Relaxed crystal structures

CaRh6Si3As (P-6m2), relaxed in r2SCAN:
{"group": "P-6m2", "cell": {"a": 7.031, "c": 3.778}, "sites": [["Ca", "1a", 0, 0, 0], ["Rh", "3j", 0.5345, 0.4655, 0], ["Rh", "3k", 0.1959, 0.8041, 0.5], ["Si", "3k", 0.8003, 0.1997, 0.5], ["As", "1c", "1/3", "2/3", 0]]}

CaPdAlSi2 (I-4m2), relaxed in r2SCAN:
{"group": "I-4m2", "cell": {"a": 4.082, "c": 10.514}, "sites": [["Ca", "2a", 0, 0, 0], ["Pd", "2c", 0, 0.5, 0.25], ["Al", "2d", 0, 0.5, 0.75], ["Si", "4e", 0, 0, 0.3883]]}

Ca2PrSi4 (Immm), relaxed in r2SCAN:
{"group": "Immm", "cell": {"a": 3.898, "b": 4.467, "c": 17.925}, "sites": [["Ca", "4i", 0, 0, 0.1836], ["Pr", "2b", 0, 0.5, 0.5], ["Si", "4i", 0, 0, 0.3568], ["Si", "4j", 0.5, 0, 0.4336]]}

CaCu2Si (P63/mmc), relaxed in r2SCAN:
{"group": "P6_3/mmc", "cell": {"a": 4.064, "c": 9.895}, "sites": [["Ca", "2c", "1/3", "2/3", 0.25], ["Cu", "4f", "1/3", "2/3", 0.5439], ["Si", "2a", 0, 0, 0]]}

CaCu2Si (Pnma), relaxed in r2SCAN:
{"group": "Pnma", "cell": {"a": 7.525, "b": 6.367, "c": 5.521}, "sites": [["Ca", "4c", 0.0363, 0.25, 0.1384], ["Cu", "8d", 0.1701, 0.0597, 0.5944], ["Si", "4c", 0.3753, 0.25, 0.8555]]}

CaCu2Si (P21/c), relaxed in r2SCAN:
{"group": "P2_1/n", "cell": {"a": 5.515, "b": 7.492, "c": 6.421, "beta": 93.65}, "sites": [["Ca", "4e", 0.1349, 0.0342, 0.2606], ["Cu", "4e", 0.5686, 0.1605, 0.0486], ["Cu", "4e", 0.6257, 0.1871, 0.4273], ["Si", "4e", 0.8606, 0.3758, 0.2095]]}

CaRuRhSi2 (I-4m2), relaxed in r2SCAN:
{"group": "I-4m2", "cell": {"a": 4.138, "c": 9.767}, "sites": [["Ca", "2a", 0, 0, 0], ["Ru", "2c", 0, 0.5, 0.25], ["Rh", "2d", 0, 0.5, 0.75], ["Si", "4e", 0, 0, 0.3677]]}

Ca2Ir2Si2B (C2/m), relaxed in r2SCAN:
{"group": "C2/m", "cell": {"a": 10.785, "b": 4.164, "c": 7.126, "beta": 129.32}, "sites": [["Ca", "4i", 0.4307, 0, 0.1653], ["Ir", "4i", 0.209, 0, 0.3178], ["Si", "4i", 0.151, 0, 0.5912], ["B", "2a", 0, 0, 0]]}
